Relaxed surfaces of PdTe (P63/mmc)

Miller indices refer to the conventional cell with roughly a = 4.2 Å, c = 5.7 Å. A slab's termination, or an adsorbate's site, needn't be the most stable one. Unless it was free, the lattice is the bulk crystal's, which may come from another functional.

A (10-11) slab (20 Pd and 20 Te atoms), relaxed in r2SCAN:
40
Lattice="7.101 0 0 -2.4635 7.994 0 0 0 29.5951" pbc="T T F"
Te 1.542 6.733 7.917
Te 3.011 2.512 8.182
Te -1.504 5.593 8.476
Pd 0.837 4.294 8.721
Pd 1.902 0.134 8.893
Te -0.237 1.844 8.903
Pd 3.645 7.261 9.326
Pd 3.457 4.533 9.872
Pd 4.486 1.522 10.292
Pd -1.401 6.119 11.149
Te 1.12 4.612 11.41
Te 2.258 0.648 11.556
Pd -0.083 2.154 11.689
Te 4.697 3.652 12.034
Te 3.336 7.667 11.977
Pd 0.854 6.738 13.146
Pd 2.238 2.872 13.267
Te -0.211 2.156 14.601
Te -1.428 6.112 14.627
Pd 3.224 7.569 14.735
Pd 4.529 3.574 14.86
Te 3.327 0.993 14.994
Te 2.081 5.03 14.968
Pd 0.878 0.276 16.328
Pd -0.201 4.405 16.449
Te 4.418 3.475 17.618
Te 3.057 7.491 17.561
Pd 3.199 0.994 17.906
Te 0.858 2.501 18.039
Te -0.467 6.53 18.185
Pd 2.053 5.023 18.446
Pd 5.731 1.627 19.303
Pd 4.297 6.609 19.723
Pd 4.108 3.882 20.269
Te 3.353 1.305 20.692
Pd 1.214 3.014 20.702
Pd -0.184 6.848 20.874
Te 2.157 5.55 21.119
Te 0.106 0.636 21.413
Te -0.889 4.41 21.678

A (10-11) slab (10 Pd and 10 Te atoms), relaxed in r2SCAN with the first 8 atoms held:
20
Lattice="4.1825 0 0 2.0913 6.7861 0 0 0 28.3188" pbc="T T F"
Te 4.183 2.351 11.479
Pd 2.091 0.493 11.735
Te 2.091 5.421 11.99
Pd 2.091 2.919 13.266
Te 2.091 0.417 14.542
Pd 2.091 5.346 14.798
Te 4.183 3.488 15.053
Pd 4.183 0.986 16.329
Pd 2.091 6.559 7.679
Te 2.091 4.052 8.245
Pd 4.183 2.393 8.715
Te 2.091 0.61 8.91
Pd 4.183 4.845 10.162
Te 2.091 5.234 17.652
Te 2.091 1.506 18.004
Pd 4.183 3.348 17.99
Pd 4.183 5.892 19.411
Pd 2.091 1.724 20.686
Te 4.183 3.399 20.753
Te 2.091 6.778 21.17

A (10-10) slab (8 Pd and 8 Te atoms), relaxed in r2SCAN:
16
Lattice="4.1825 0 0 0 5.7385 0 0 0 27.5612" pbc="T T F"
Te 0 4.304 7.24
Pd 2.091 2.885 8.416
Pd 2.091 5.723 8.416
Te 0 1.435 9.431
Te 2.091 4.304 10.832
Pd 0 0.002 11.946
Pd 0 2.868 11.946
Te 2.091 1.435 13.128
Te 0 4.304 14.433
Pd 2.091 2.871 15.615
Pd 2.091 5.737 15.615
Te 0 1.435 16.729
Te 2.091 4.304 18.13
Pd 0 0.016 19.145
Pd 0 2.854 19.145
Te 2.091 1.435 20.321

A (20-21) slab (28 Pd and 28 Te atoms), relaxed in r2SCAN with the first 18 atoms held:
56
Lattice="8.365 0 0 2.0913 12.0351 0 0 0 26.3697" pbc="T T F"
Pd 2.091 1.646 11.458
Pd 6.274 1.646 11.458
Te 2.091 11.95 12.177
Te 6.274 11.95 12.177
Pd 2.091 4.382 12.321
Pd 6.274 4.382 12.321
Te 4.183 8.85 12.465
Te 8.365 8.85 12.465
Pd 2.091 7.119 13.185
Pd 6.274 7.119 13.185
Te 4.183 5.387 13.904
Te 8.365 5.387 13.904
Pd 2.091 9.855 14.048
Pd 6.274 9.855 14.048
Te 2.091 2.287 14.192
Te 6.274 2.287 14.192
Pd 4.183 0.556 14.912
Pd 8.365 0.556 14.912
Te 2.023 4.31 7.483
Te 6.324 4.316 7.492
Pd 8.36 2.551 8.313
Pd 4.171 2.735 8.26
Te 2.075 9.244 8.468
Te 2.202 0.998 8.707
Te 6.15 1.008 8.699
Te 6.261 9.767 8.903
Pd 4.17 5.399 8.999
Pd 8.36 5.368 9.017
Pd 2.087 11.718 9.033
Pd 4.175 8.158 9.713
Pd 8.348 8.16 9.734
Te 2.084 6.505 10.385
Te 6.264 6.527 10.382
Pd 8.16 10.935 10.534
Pd 4.367 10.926 10.559
Te 4.18 3.385 10.894
Te 8.364 3.37 10.909
Te 4.185 10.852 15.475
Te 8.366 10.867 15.461
Pd 3.998 3.311 15.811
Pd 8.57 3.302 15.835
Te 2.101 7.71 15.988
Te 6.281 7.732 15.985
Pd 8.382 6.078 16.635
Pd 4.19 6.079 16.656
Pd 6.278 2.52 17.337
Pd 4.195 8.838 17.37
Pd 8.37 8.869 17.352
Te 2.104 4.47 17.467
Te 4.072 1.204 17.663
Te 8.489 1.194 17.671
Te 6.29 4.993 17.902
Pd 4.194 11.502 18.11
Pd 8.37 11.686 18.056
Te 2.041 9.921 18.877
Te 6.342 9.927 18.886

A (21-30) slab (16 Pd and 16 Te atoms), relaxed in r2SCAN:
32
Lattice="5.7385 0 0 0 11.0659 0 0 0 24.776" pbc="T T F"
Te 4.304 10.33 7.269
Te 1.435 5.889 8.036
Pd 2.888 8.125 7.967
Pd 5.719 8.125 7.967
Te 4.304 3.136 8.445
Pd 2.893 0.871 9.053
Pd 5.715 0.871 9.053
Te 1.435 9.724 9.505
Te 4.304 7.086 9.985
Pd 0.005 4.768 10.218
Pd 2.864 4.768 10.218
Te 1.435 2.435 10.672
Te 4.304 11.016 11.319
Pd 0 8.678 11.755
Pd 2.87 8.678 11.755
Te 1.435 6.309 12.157
Te 4.304 3.966 12.619
Pd 0 1.597 13.021
Pd 2.869 1.597 13.021
Te 1.435 10.326 13.457
Te 4.304 7.84 14.104
Pd 2.875 5.508 14.558
Pd 5.733 5.508 14.558
Te 1.435 3.19 14.791
Te 4.304 0.551 15.271
Pd 0.024 9.405 15.723
Pd 2.846 9.405 15.723
Te 1.435 7.14 16.331
Te 4.304 4.386 16.74
Pd 0.019 2.151 16.809
Pd 2.85 2.151 16.809
Te 1.435 11.011 17.507
